Relaxed structures from a DFT study of Ga on Hf's site near the interface of amorphous HfO2 on amorphous InGaZn4O7

They can include metastable forms and reference structures, such as a clean host or a free molecule. Learned potentials proposed many of the starting structures, and made any amorphous part.

A periodic cell (Ga12Hf39In11O157Zn44, charge -1), relaxed in r2SCAN:
263
Lattice="11 0 0 0 11 0 0 0 26.5684" pbc="T T T"
O 4.37 8.622 0.166
O 10.95 7.172 0.62
O 2.924 6.529 0.656
In 1.484 2.52 0.826
O 6.774 8.985 0.901
O 9.702 9.544 0.87
Zn 0.196 10.783 1.014
Zn 7.323 7.117 1.123
O 6.153 5.561 1.336
Zn 5.895 1.798 1.393
Zn 2.818 8.394 1.435
O 1.337 4.485 1.47
In 7.972 10.539 1.578
O 5.15 10.983 1.552
O 1.809 9.956 1.691
Zn 4.396 6.058 1.942
O 10.877 1.59 2.001
Zn 3.316 0.059 2.192
Zn 10.164 7.984 2.206
O 7.809 1.456 2.328
O 2.637 1.876 2.463
Zn 5.537 9.147 2.491
O 5.441 3.213 2.609
O 8.915 4.137 2.672
Zn 6.937 4.375 2.688
Ga 9.32 2.371 2.754
O 8.424 7.27 2.793
O 4.241 7.82 2.885
Zn 1.484 5.174 3.218
O 3.466 5.427 3.608
O 7.052 9.959 3.578
Zn 1 1.839 3.701
In 3.751 3.223 3.725
O 0.127 6.49 3.684
O 10.265 9.165 3.928
O 4.002 10.597 4.043
In 9.061 5.716 4.121
Zn 5.804 0.252 4.369
O 1.735 3.522 4.444
Zn 8.205 8.685 4.449
O 9.978 1.879 4.499
O 7.111 4.885 4.622
Ga 3.648 7.059 4.587
O 2.204 8.346 4.602
Zn 10.153 10.942 4.715
Ga 0.418 7.948 4.778
O 5.034 2.064 5.038
O 1.277 0.299 5.093
Ga 2.743 10.03 5.176
Zn 6.379 3.361 5.451
O 8.29 7.203 5.679
O 5.064 7.377 5.721
Zn 1.052 4.686 5.912
O 10.053 4.957 5.872
Zn 9.573 3.063 6.091
Zn 6.55 6.143 6.095
O 8.92 10.401 6.113
O 2.379 6.082 6.273
O 6.03 10.844 6.379
Ga 1.195 1.349 6.643
O 0.102 7.937 6.584
O 7.783 2.419 6.724
Zn 5.387 8.988 6.738
Zn 4.684 1.291 6.762
Ga 7.705 0.502 6.941
O 0.465 2.99 6.923
O 5.377 4.504 6.864
O 3.314 9.494 6.89
In 9.487 6.574 7.334
O 2.864 1.13 7.405
Zn 3.731 5.291 7.445
Zn 10.212 9.565 7.382
Zn 2.004 7.655 7.545
O 0.128 0.291 7.717
O 7.656 5.521 7.968
O 6.379 8.343 8.337
In 6.611 3.644 8.396
O 5.256 2.011 8.491
Ga 2.679 10.451 8.468
Zn 0.662 3.885 8.711
O 10.72 5.578 8.742
O 7.731 0.269 8.754
O 2.631 4.133 8.847
O 3.523 6.897 8.817
O 9.429 8.386 8.765
O 1.482 9.075 8.843
Zn 3.337 2.348 9.202
Zn 4.662 8.353 9.431
Ga 0.259 0.921 9.454
Zn 5.761 0.548 9.629
In 6.764 6.455 9.601
O 4.218 10.243 9.587
O 2.062 0.76 9.838
O 10.704 2.598 9.81
In 7.735 9.343 9.807
O 5.371 4.886 10.003
In 10.99 8.936 10.34
Zn 8.287 1.333 10.45
O 7.399 3.107 10.381
In 3.305 5.505 10.399
O 10.136 10.873 10.407
Ga 10.313 5.918 10.48
O 6.068 7.989 10.842
O 8.456 6.123 10.876
O 4.104 2.073 11.024
O 0.57 7.101 11.109
O 6.908 10.973 11.095
Zn 5.603 3.334 11.325
O 8.964 8.873 11.508
In 3.348 10.954 11.524
Zn 8.434 4.262 11.615
O 10.437 4.546 11.726
Zn 10.78 2.624 11.773
O 1.608 9.762 11.934
O 2.302 4.557 12.001
O 3.735 6.868 12.071
O 9.103 1.58 12.303
Zn 2.086 7.934 12.273
Zn 9.462 10.614 12.288
Zn 2.754 2.645 12.383
Zn 8.333 7.397 12.562
Ga 5.187 7.933 12.561
O 4.73 9.713 12.594
O 1.032 1.791 12.943
Zn 6.407 10.753 12.956
O 5.156 3.983 13.114
Zn 0.576 5.446 13.091
O 3.7 0.9 13.434
O 6.566 7.03 13.403
O 8.175 4.087 13.521
Zn 3.526 5.153 13.452
Zn 1.101 10.791 13.724
O 6.568 1.599 13.763
Ga 8.298 2.264 13.883
Zn 6.476 5.072 13.943
O 9.597 6.672 13.86
O 1.444 7.06 13.857
O 10.242 9.938 13.919
O 7.231 9.593 14.278
O 2.939 3.171 14.406
Zn 10.822 8.096 14.394
Hf 4.809 2.202 14.616
O 10.938 4.239 14.611
Zn 4.05 10.206 14.634
O 4.537 8.203 14.78
O 2.185 9.605 14.912
Hf 1.106 2.624 14.95
O 9.402 1.551 15.184
O 3.263 5.707 15.248
Hf 9.282 5.247 15.3
Hf 8.798 10.293 15.423
Hf 6.534 7.855 15.529
O 1.051 0.781 15.565
O 7.262 5.884 15.551
Hf 2.623 7.612 15.608
O 4.754 0.701 15.984
O 5.127 3.726 15.981
O 8.492 8.348 16.139
O 8.19 3.748 16.172
O 0.679 7.898 16.229
O 7.561 0.495 16.502
O 10.288 9.978 16.723
O 1.798 3.273 16.777
Hf 3.393 4.535 16.885
Hf 1.351 10.287 16.94
O 9.762 6.026 17.043
O 5.504 6.679 17.017
O 5.922 9.191 17.008
Hf 8.728 2.095 17.21
O 2.988 8.96 17.217
Hf 6.606 4.76 17.334
Hf 10.132 7.978 17.529
Hf 5.855 0.173 17.652
O 2.903 6.416 17.675
O 1.876 0.785 18.127
O 10.213 3.548 18.065
O 7.173 2.861 18.24
Hf 4.567 8.072 18.158
O 10.147 1.075 18.317
O 4.803 4.398 18.41
Hf 0.867 2.418 18.574
O 7.678 5.782 18.692
O 0.462 9.273 18.738
O 8.787 8.702 18.946
O 7.484 0.313 18.978
O 4.781 9.985 18.985
O 2.229 4.152 19.134
O 5.101 1.573 19.188
Hf 9.526 5.107 19.229
O 0.155 6.627 19.153
Ga 1.92 6.047 19.273
Hf 9.341 10.657 19.587
O 5.63 7.452 19.82
Hf 4.106 3.491 20.092
Hf 7.109 2.018 20.246
O 8.501 3.591 20.326
O 2.755 7.517 20.265
Hf 7.632 7.788 20.329
Hf 4.326 0.104 20.539
O 0.495 2.107 20.543
Hf 1.147 8.88 20.538
O 2.377 10.449 20.608
O 8.879 1.132 20.871
O 10.621 4.624 20.939
O 8.883 6.459 20.935
O 3.238 1.86 21.004
O 5.851 3.469 21.094
O 10.827 10.414 21.067
O 3.654 5.104 21.292
O 8.287 9.562 21.305
O 6.088 0.598 21.47
Hf 9.823 2.791 21.642
Hf 4.632 7.315 21.642
Hf 1.535 0.909 21.83
O 4.667 9.456 21.799
O 10.879 7.976 22.078
O 6.643 8.018 22.179
Hf 10.156 5.883 22.449
O 1.264 5.925 22.507
O 7.831 2.589 22.726
O 5.75 5.928 22.686
Hf 6.489 10.062 22.72
O 1.642 3.126 22.918
O 1.573 9.651 22.909
Hf 9.84 9.909 22.866
O 10.819 1.113 23.042
Hf 6.45 4.085 22.982
Hf 2.77 4.68 23.075
O 10.223 3.91 23.342
O 3.476 7.331 23.312
O 8.229 5.505 23.458
Hf 1.416 7.685 23.548
O 2.583 0.886 23.628
O 4.55 3.514 23.634
O 8.215 10.909 23.577
O 8.771 8.317 23.84
Hf 7.072 7.097 24.099
O 5.669 0.614 24.256
Hf 0.39 2.534 24.538
O 5.95 8.906 24.512
O 10.902 6.731 24.631
Hf 7.699 1.53 24.672
O 10.792 9.634 24.715
Hf 4.026 1.914 24.837
O 2.446 5.692 24.886
Hf 1.841 10.463 24.873
O 7.109 3.598 25
Zn 9.041 4.219 24.972
O 9.461 2.094 25.221
O 5.565 6.148 25.279
O 2.161 8.49 25.295
Hf 3.881 7.2 25.438
O 2.301 2.903 25.513
Hf 9.793 8.124 25.692
O 3.598 0.056 25.816
O 10.902 4.14 25.838
O 8.164 6.969 25.933
O 0.814 0.858 26.001
Hf 5.49 10.205 26.079
Zn 5.838 4.429 26.279
O 7.195 0.446 26.356
O 5.016 2.646 26.411
Hf 1.054 5.686 26.422

A periodic cell (Ga12Hf39In11O157Zn44, charge -1), relaxed in r2SCAN:
263
Lattice="11 0 0 0 11 0 0 0 26.5684" pbc="T T T"
O 4.375 8.637 0.184
O 10.927 7.121 0.572
O 2.945 6.513 0.66
In 1.399 2.533 0.855
O 6.778 8.976 0.896
O 9.705 9.502 0.861
Zn 7.327 7.111 1.117
Zn 0.169 10.769 1.052
O 6.162 5.552 1.309
Zn 5.905 1.791 1.402
O 1.315 4.501 1.506
Zn 2.836 8.376 1.469
O 5.145 10.984 1.525
O 1.828 9.955 1.619
In 7.986 10.519 1.58
O 10.839 1.563 2.034
Zn 4.412 6.034 1.95
Zn 3.312 0.074 2.176
Zn 10.168 7.946 2.187
O 7.79 1.437 2.337
O 2.605 1.873 2.471
Zn 5.531 9.147 2.479
O 5.413 3.234 2.567
O 8.908 4.126 2.667
Zn 6.927 4.375 2.681
Ga 9.291 2.359 2.787
O 8.426 7.258 2.78
O 4.248 7.807 2.888
Zn 1.49 5.191 3.247
O 3.473 5.421 3.611
O 7.051 9.948 3.566
Zn 0.988 1.845 3.722
In 3.744 3.212 3.716
O 0.122 6.517 3.662
O 10.259 9.181 3.911
O 4.002 10.604 4.025
In 9.062 5.712 4.117
Zn 5.812 0.245 4.365
Zn 8.212 8.689 4.445
O 9.97 1.887 4.521
O 1.736 3.526 4.454
O 7.111 4.89 4.605
Ga 3.638 7.054 4.6
O 2.201 8.363 4.574
Zn 10.15 10.946 4.73
Ga 0.413 7.971 4.768
O 5.047 2.068 5.018
O 1.276 0.302 5.1
Ga 2.748 10.038 5.169
Zn 6.388 3.367 5.452
O 8.299 7.205 5.669
O 5.066 7.386 5.717
Zn 1.065 4.694 5.921
O 10.068 4.972 5.866
Zn 9.582 3.077 6.11
Zn 6.559 6.157 6.084
O 8.915 10.405 6.119
O 2.393 6.111 6.232
O 6.04 10.843 6.367
Ga 1.203 1.358 6.65
O 0.109 7.955 6.576
Zn 4.7 1.291 6.748
O 7.793 2.433 6.719
Zn 5.392 8.992 6.745
O 5.406 4.53 6.842
O 0.473 3.001 6.925
O 3.309 9.492 6.881
Ga 7.705 0.514 6.955
In 9.5 6.591 7.334
O 2.878 1.128 7.396
Zn 3.754 5.314 7.394
Zn 10.216 9.585 7.393
Zn 2.02 7.688 7.528
O 0.122 0.319 7.725
O 7.68 5.542 7.971
O 6.388 8.351 8.342
O 5.292 2.032 8.444
In 6.632 3.67 8.39
Ga 2.686 10.46 8.468
Zn 0.693 3.899 8.712
O 10.729 5.582 8.744
O 7.755 0.296 8.762
O 2.664 4.132 8.766
O 3.535 6.915 8.775
O 9.425 8.4 8.764
O 1.473 9.096 8.836
Zn 3.364 2.362 9.18
Zn 4.674 8.358 9.44
Ga 0.267 0.948 9.462
In 6.8 6.478 9.612
O 4.218 10.242 9.584
Zn 5.697 0.653 9.736
O 2.073 0.785 9.838
O 10.741 2.632 9.833
In 7.72 9.381 9.803
O 5.409 4.897 9.971
In 3.347 5.498 10.328
In 10.975 8.954 10.338
Zn 8.302 1.369 10.428
O 7.434 3.144 10.382
O 10.133 10.896 10.398
Ga 10.317 5.919 10.481
O 4.233 1.982 10.941
O 8.469 6.132 10.904
O 6.075 8.003 10.858
O 6.922 0.004 11.103
O 0.547 7.124 11.107
Zn 5.635 3.35 11.315
O 8.944 8.882 11.513
In 3.335 10.93 11.515
Zn 8.435 4.284 11.67
Zn 10.838 2.668 11.793
O 10.453 4.582 11.771
O 2.439 4.432 11.864
O 1.586 9.772 11.923
O 3.727 6.892 12.007
Zn 2.077 7.933 12.235
O 9.127 1.638 12.292
Zn 9.421 10.65 12.251
Zn 2.85 2.597 12.392
Zn 8.302 7.417 12.599
Ga 5.178 7.935 12.578
O 4.709 9.721 12.607
Zn 6.381 10.77 12.947
O 1.071 1.847 12.987
O 5.177 3.963 13.09
Zn 0.338 5.589 13.205
Zn 3.526 5.162 13.313
O 3.732 0.975 13.388
O 6.537 7.007 13.434
O 8.18 4.125 13.587
Zn 1.075 10.876 13.719
O 6.59 1.601 13.772
O 1.411 7.097 13.83
Ga 8.308 2.295 13.869
O 9.6 6.691 13.915
O 10.219 10.015 13.88
Zn 6.444 5.051 14.04
Zn 10.826 8.199 14.345
O 7.197 9.599 14.258
O 2.992 3.208 14.509
Hf 4.849 2.229 14.64
O 10.904 4.277 14.694
Zn 4.037 10.234 14.655
O 4.522 8.234 14.781
O 2.158 9.68 14.89
Hf 1.148 2.708 15.002
O 3.334 5.762 15.068
O 9.33 1.558 15.21
Hf 9.273 5.285 15.43
Hf 8.737 10.377 15.363
O 1.032 0.873 15.597
O 7.284 5.919 15.622
Hf 2.614 7.619 15.591
Hf 6.463 7.861 15.58
O 5.24 3.807 15.924
O 4.743 0.708 15.983
O 8.456 8.392 16.105
O 0.641 7.951 16.172
O 8.207 3.791 16.28
O 7.505 0.502 16.517
O 10.249 10.053 16.625
O 1.8 3.391 16.838
Hf 3.413 4.662 16.755
Hf 1.346 10.304 16.893
O 5.878 9.163 17.024
O 5.51 6.643 17.093
O 9.827 6.074 17.198
O 2.977 9.029 17.18
Hf 8.677 2.078 17.266
Hf 6.576 4.778 17.402
O 2.944 6.508 17.413
Hf 10.037 8.104 17.393
Hf 5.817 0.093 17.659
O 1.899 0.759 18.12
O 10.198 3.53 18.116
O 10.109 1.04 18.321
O 7.156 2.885 18.329
Hf 4.371 7.957 18.254
O 4.699 4.343 18.37
Hf 0.863 2.364 18.569
O 0.386 9.256 18.631
O 7.702 5.78 18.781
O 8.784 8.669 18.944
O 7.47 0.323 18.984
O 4.749 9.924 18.994
O 5.034 1.538 19.205
Hf 9.558 5.102 19.259
O 2.124 3.819 19.393
O 0.515 6.636 19.588
Hf 9.346 10.624 19.598
O 5.711 7.443 19.807
Hf 4.074 3.291 20.015
O 3.076 7.732 20.158
Hf 7.118 1.998 20.302
Hf 7.659 7.712 20.319
Hf 1.152 8.57 20.311
O 8.565 3.608 20.394
Ga 1.573 5.321 20.453
Hf 4.292 0.002 20.552
O 0.5 1.964 20.561
O 2.363 10.276 20.561
O 8.893 1.09 20.885
O 10.794 4.566 20.928
O 8.981 6.416 20.954
O 10.862 10.261 21.024
O 3.227 1.698 21.129
O 5.791 3.444 21.083
O 3.435 5.081 21.15
O 8.292 9.523 21.304
O 6.104 0.535 21.441
Hf 4.628 7.42 21.574
Hf 9.888 2.705 21.654
Hf 1.513 0.661 21.785
O 4.67 9.467 21.899
O 10.912 7.983 22.117
O 6.658 7.97 22.178
O 1.353 5.988 22.36
Hf 10.149 5.887 22.532
O 5.601 5.857 22.624
O 7.801 2.527 22.681
Hf 6.527 10.048 22.723
Hf 9.847 9.842 22.82
Hf 6.499 4.082 22.946
O 10.806 1.121 22.972
O 1.646 9.715 23.011
O 1.763 3.408 23.068
Hf 3.045 4.803 23.155
O 10.239 3.913 23.316
O 3.477 7.301 23.293
O 8.179 5.489 23.38
Hf 1.443 7.723 23.537
O 8.241 10.859 23.589
O 4.62 3.484 23.653
O 2.311 1.042 23.753
O 8.782 8.241 23.797
Hf 7.042 7.065 24.085
O 5.695 0.57 24.239
Hf 0.556 2.491 24.471
O 10.895 6.676 24.547
O 5.946 8.857 24.523
Hf 7.732 1.501 24.66
O 10.777 9.593 24.703
Hf 4.016 1.901 24.85
O 2.441 5.739 24.887
O 7.182 3.599 24.98
Zn 9.125 4.079 25.001
Hf 1.809 10.458 24.964
O 9.521 2.056 25.132
O 5.53 6.103 25.244
O 2.14 8.456 25.322
Hf 3.892 7.234 25.454
O 2.389 2.893 25.638
Hf 9.788 8.081 25.661
O 3.625 0.028 25.751
O 10.99 4.062 25.832
O 8.136 6.961 25.907
O 0.792 0.862 26.054
Hf 5.525 10.199 26.065
O 7.241 0.415 26.342
Zn 5.885 4.403 26.256
O 5.106 2.596 26.361
Hf 1.082 5.654 26.432

A periodic cell (Ga12Hf39In11O157Zn44, charge +2, net moment 1 μB), relaxed in r2SCAN:
263
Lattice="11 0 0 0 11 0 0 0 26.5684" pbc="T T T"
O 4.457 8.673 0.225
O 2.974 6.561 0.646
O 10.996 7.192 0.644
In 1.335 2.587 0.856
O 6.582 8.881 0.906
O 9.607 9.52 0.912
Zn 0.081 10.807 1.026
Zn 7.325 7.074 1.161
O 6.128 5.557 1.341
O 1.848 10.007 1.351
O 5.18 0.024 1.48
Zn 5.875 1.84 1.453
O 1.321 4.551 1.502
Zn 2.776 8.371 1.49
In 7.868 10.497 1.628
O 10.776 1.582 2.019
Zn 4.374 6.022 2.001
Zn 3.296 0.126 2.054
Zn 10.142 7.943 2.237
O 7.719 1.452 2.33
O 2.556 1.88 2.451
O 5.308 3.286 2.542
Zn 5.383 9.205 2.608
O 8.837 4.133 2.7
Zn 6.862 4.373 2.735
Ga 9.228 2.366 2.798
O 8.383 7.285 2.802
O 4.152 7.796 2.901
Zn 1.422 5.201 3.262
O 3.415 5.417 3.64
O 6.993 9.95 3.566
Zn 0.932 1.851 3.703
In 3.665 3.222 3.736
O 0.06 6.515 3.696
O 10.235 9.187 3.925
O 3.992 10.556 3.915
In 8.993 5.726 4.15
Zn 5.763 0.29 4.38
O 9.916 1.88 4.522
O 1.66 3.53 4.45
Zn 8.184 8.734 4.516
O 7.034 4.904 4.637
O 2.151 8.371 4.574
Ga 3.566 7.035 4.651
Zn 10.136 10.952 4.733
Ga 0.371 7.967 4.798
O 4.991 2.081 5.013
O 1.274 0.322 5.064
Ga 2.739 10.05 5.118
Zn 6.331 3.379 5.502
O 8.239 7.212 5.692
O 5.019 7.4 5.725
Zn 1.001 4.704 5.928
O 10.003 4.971 5.887
Zn 9.534 3.076 6.12
Zn 6.49 6.165 6.127
O 8.855 10.377 6.082
O 2.356 6.109 6.256
O 5.991 10.867 6.363
Ga 1.173 1.376 6.617
O 0.062 7.937 6.597
O 7.738 2.432 6.727
Zn 4.663 1.33 6.768
Zn 5.347 9 6.761
O 3.305 9.55 6.839
Ga 7.673 0.516 6.925
O 0.433 3.008 6.929
O 5.325 4.51 6.892
O 2.838 1.171 7.386
In 9.431 6.581 7.355
Zn 10.171 9.575 7.369
Zn 3.683 5.305 7.473
Zn 1.951 7.66 7.557
O 0.085 0.307 7.666
O 7.59 5.557 8.007
In 6.565 3.679 8.436
O 6.337 8.361 8.373
Ga 2.658 10.48 8.42
O 5.216 2.034 8.511
O 7.705 0.281 8.735
Zn 0.617 3.893 8.722
O 10.683 5.59 8.747
O 3.476 6.92 8.826
O 9.396 8.397 8.755
O 1.465 9.107 8.817
O 2.587 4.157 8.884
Zn 3.307 2.371 9.199
Ga 0.215 0.927 9.407
Zn 4.621 8.37 9.457
Zn 5.755 0.54 9.59
O 4.185 10.268 9.565
In 6.721 6.485 9.668
O 2.022 0.789 9.802
O 10.634 2.592 9.788
In 7.718 9.357 9.805
O 5.329 4.906 10.049
In 10.964 8.931 10.302
Zn 8.266 1.363 10.421
O 7.359 3.126 10.412
In 3.272 5.545 10.42
O 10.113 10.862 10.367
Ga 10.289 5.923 10.488
O 8.434 6.131 10.907
O 6.001 8.043 10.9
O 4.054 2.076 11.063
O 0.557 7.111 11.093
O 6.894 10.99 11.071
Zn 5.571 3.35 11.363
O 8.943 8.866 11.503
In 3.29 10.974 11.458
Zn 8.421 4.27 11.636
Zn 10.751 2.612 11.744
O 10.43 4.542 11.724
O 1.599 9.767 11.919
O 2.291 4.614 12.053
O 3.728 6.889 12.111
Zn 2.06 7.931 12.245
Zn 9.461 10.616 12.24
O 9.089 1.574 12.283
Zn 2.681 2.713 12.296
Zn 8.338 7.401 12.589
Ga 5.156 7.974 12.645
O 4.692 9.821 12.645
O 1.029 1.782 12.898
Zn 6.448 10.762 12.923
Zn 0.557 5.423 13.103
O 5.167 4.005 13.17
O 6.572 7.029 13.428
O 3.647 0.843 13.493
Zn 3.554 5.188 13.488
O 8.208 4.091 13.558
Zn 1.1 10.755 13.693
O 6.573 1.602 13.756
O 1.437 7.051 13.837
Ga 8.312 2.267 13.862
O 9.595 6.649 13.904
O 10.239 9.927 13.868
Zn 6.53 5.087 13.954
O 2.983 2.984 14.301
Zn 10.819 8.096 14.345
O 7.201 9.585 14.263
O 10.948 4.213 14.634
Hf 4.878 2.235 14.679
O 4.534 8.142 14.71
Zn 4.091 10.159 14.71
Hf 1.099 2.571 14.929
O 2.213 9.576 14.892
O 9.4 1.531 15.164
O 3.175 5.619 15.321
Hf 8.779 10.321 15.348
Hf 9.336 5.241 15.375
O 1.042 0.733 15.528
Hf 6.522 7.812 15.545
O 7.31 5.868 15.603
Hf 2.602 7.574 15.562
O 4.786 0.647 15.963
O 5.134 3.698 16.025
O 8.475 8.351 16.11
O 8.246 3.747 16.235
O 0.678 7.887 16.204
O 7.566 0.477 16.496
O 10.281 9.983 16.616
O 1.844 3.201 16.711
Hf 1.357 10.227 16.889
Hf 3.401 4.501 17.018
O 5.497 6.621 17.031
O 5.887 9.137 16.983
Hf 8.757 2.051 17.218
O 9.87 6.027 17.159
O 2.978 8.848 17.194
Hf 6.651 4.737 17.39
Hf 10.055 8.043 17.417
Hf 5.879 0.079 17.647
O 3.01 6.287 17.922
O 1.925 0.691 18.09
O 10.277 3.498 18.092
Hf 4.515 7.962 18.224
O 10.169 1.012 18.303
O 7.217 2.811 18.273
O 4.891 4.295 18.462
Hf 0.927 2.323 18.554
O 7.749 5.741 18.749
O 0.37 9.271 18.662
O 8.804 8.646 18.946
O 7.512 0.255 18.976
O 4.791 9.906 18.979
O 2.346 3.879 19.081
O 5.085 1.509 19.197
Hf 9.618 5.046 19.267
O 0.543 6.665 19.544
Hf 9.395 10.601 19.586
Ga 2.243 5.847 19.652
O 5.741 7.424 19.823
Hf 4.156 3.259 20.047
Hf 7.173 1.964 20.243
O 8.571 3.559 20.349
O 3.017 7.638 20.254
Hf 7.714 7.694 20.335
Hf 1.121 8.622 20.368
O 0.586 1.981 20.545
O 2.409 10.247 20.599
Hf 4.342 10.98 20.552
O 8.935 1.083 20.863
O 10.757 4.527 20.928
O 3.519 5.13 21.042
O 9.013 6.394 20.959
O 10.902 10.29 21.045
O 3.28 1.681 21.128
O 5.865 3.401 21.1
O 8.362 9.509 21.322
O 6.157 0.518 21.43
Hf 9.927 2.708 21.633
Hf 4.702 7.403 21.615
Hf 1.553 0.668 21.807
O 4.732 9.447 21.89
O 10.936 7.995 22.135
O 6.727 7.969 22.188
Hf 10.319 5.821 22.422
O 1.371 6.024 22.47
O 5.706 5.875 22.627
O 7.884 2.552 22.743
Hf 6.616 10.031 22.691
Hf 6.508 4.069 22.934
Hf 9.93 9.851 22.867
O 10.84 1.134 22.989
Hf 2.976 4.854 23.041
O 1.809 3.364 23.061
O 1.593 9.76 23.053
O 10.32 3.892 23.312
O 3.518 7.28 23.302
O 8.254 5.432 23.506
O 4.624 3.536 23.617
Hf 1.469 7.751 23.582
O 8.302 10.876 23.583
O 2.369 1.031 23.767
O 8.828 8.282 23.859
Hf 7.135 7.086 24.111
O 5.737 0.63 24.235
Hf 0.584 2.52 24.478
O 5.988 8.884 24.512
Hf 7.752 1.48 24.651
O 10.993 6.728 24.661
Hf 3.999 1.961 24.781
O 10.834 9.604 24.792
Zn 9.124 4.127 24.901
O 2.545 5.694 24.912
O 7.142 3.554 25.016
Hf 1.836 10.49 25.035
O 9.512 2.169 25.173
O 5.621 6.13 25.262
O 2.311 8.508 25.319
Hf 3.944 7.18 25.431
O 2.441 2.883 25.674
Hf 9.824 8.102 25.731
O 3.672 0.101 25.763
O 0.042 4.091 25.817
O 0.757 0.919 26.037
O 8.163 6.994 25.968
Hf 5.545 10.281 25.992
O 7.311 0.321 26.311
O 5.214 2.637 26.334
Zn 5.915 4.459 26.29
Hf 1.111 5.705 26.421
